Relaxed structures from a DFT study of the aqueous oxidation of the Si-H bond of Si(GeH3)2(SiH3)-H (a cluster model of SiGe) by HO2⁻; 3 further explicit waters, multistep oxidation

They can include metastable forms and fragments. Learned potentials proposed many of the starting structures.

The reactants' complex (2 Ge, 17 H, 5 O and 2 Si atoms, charge -1, singlet), relaxed in B3LYP-D4 in a continuum of water:
26
pbc="F F F"
Si 2.699 -0.736 0.221
Si 1.076 -0.291 1.842
Ge -0.541 -2.045 1.977
Ge 0.032 1.831 1.474
H 1.748 -0.191 3.174
O -0.039 -0.551 -0.965
O 0.095 -1.619 -1.958
O -2.348 2.026 -2.329
O 0.43 1.622 -2.282
O -2.629 -0.386 -0.924
H 2.424 -1.996 -0.523
H 4.032 -0.935 0.865
H 2.858 0.377 -0.747
H -0.476 -2.764 3.347
H -0.313 -3.114 0.888
H -1.976 -1.5 1.821
H -0.202 2.552 2.822
H 0.924 2.75 0.609
H -1.333 1.7 0.774
H 0.854 -2.125 -1.62
H -2.572 1.22 -1.811
H -1.365 1.997 -2.361
H 0.853 2.228 -1.655
H 0.291 0.757 -1.752
H -2.908 -0.342 0.002
H -1.613 -0.466 -0.886

The products' complex (2 Ge, 17 H, 5 O and 2 Si atoms, charge -1, singlet), relaxed in B3LYP-D4 in a continuum of water:
26
pbc="F F F"
Si -0.197 2.739 -1.436
Si 0.51 0.72 -0.443
Ge 2.186 1.304 1.185
Ge 1.66 -0.527 -2.151
H -1.082 -3.344 0.671
O -3.104 1.007 0.314
O -0.706 -0.119 0.221
O -1.4 -2.412 -0.883
O -0.343 -1.117 2.642
O -0.844 -3.672 1.567
H -0.83 3.657 -0.447
H -1.19 2.51 -2.524
H 0.962 3.46 -2.035
H 1.636 2.246 2.284
H 3.4 2.022 0.547
H 2.735 0.053 1.915
H 0.753 -0.858 -3.362
H 2.198 -1.877 -1.617
H 2.878 0.252 -2.706
H -2.341 -2.349 -1.103
H -1.162 -1.515 -0.494
H -2.191 0.595 0.3
H -3.026 1.756 0.922
H -0.464 -0.706 1.732
H -0.633 -2.842 2.05
H 0.595 -0.984 2.849

An intermediate (2 Ge, 17 H, 5 O and 2 Si atoms, charge -1, singlet), relaxed in B3LYP-D4 in a continuum of water:
26
pbc="F F F"
Si -1.974 0.808 -0.858
Si -0.508 -0.924 -0.289
Ge -0.008 -1.267 2.039
Ge -2.564 -2.496 -0.052
H -0.027 -1.843 -1.361
O 1.075 0.081 -0.387
O 1.351 0.493 -1.761
O 1.212 2.351 1.127
O 1.365 3.236 -1.466
O 3.429 -1.128 0.28
H -2.784 0.455 -2.059
H -2.94 1.006 0.261
H -1.357 2.138 -1.133
H 0.185 -2.775 2.333
H 1.231 -0.541 2.62
H -1.227 -0.817 2.881
H -2.198 -3.981 0.311
H -3.707 -2.199 0.984
H -3.389 -2.702 -1.374
H 1.328 1.484 -1.697
H 1.189 1.471 0.674
H 2.032 2.35 1.643
H 1.323 3.13 -0.485
H 0.492 3.579 -1.713
H 2.568 -0.703 0.043
H 3.902 -1.207 -0.562
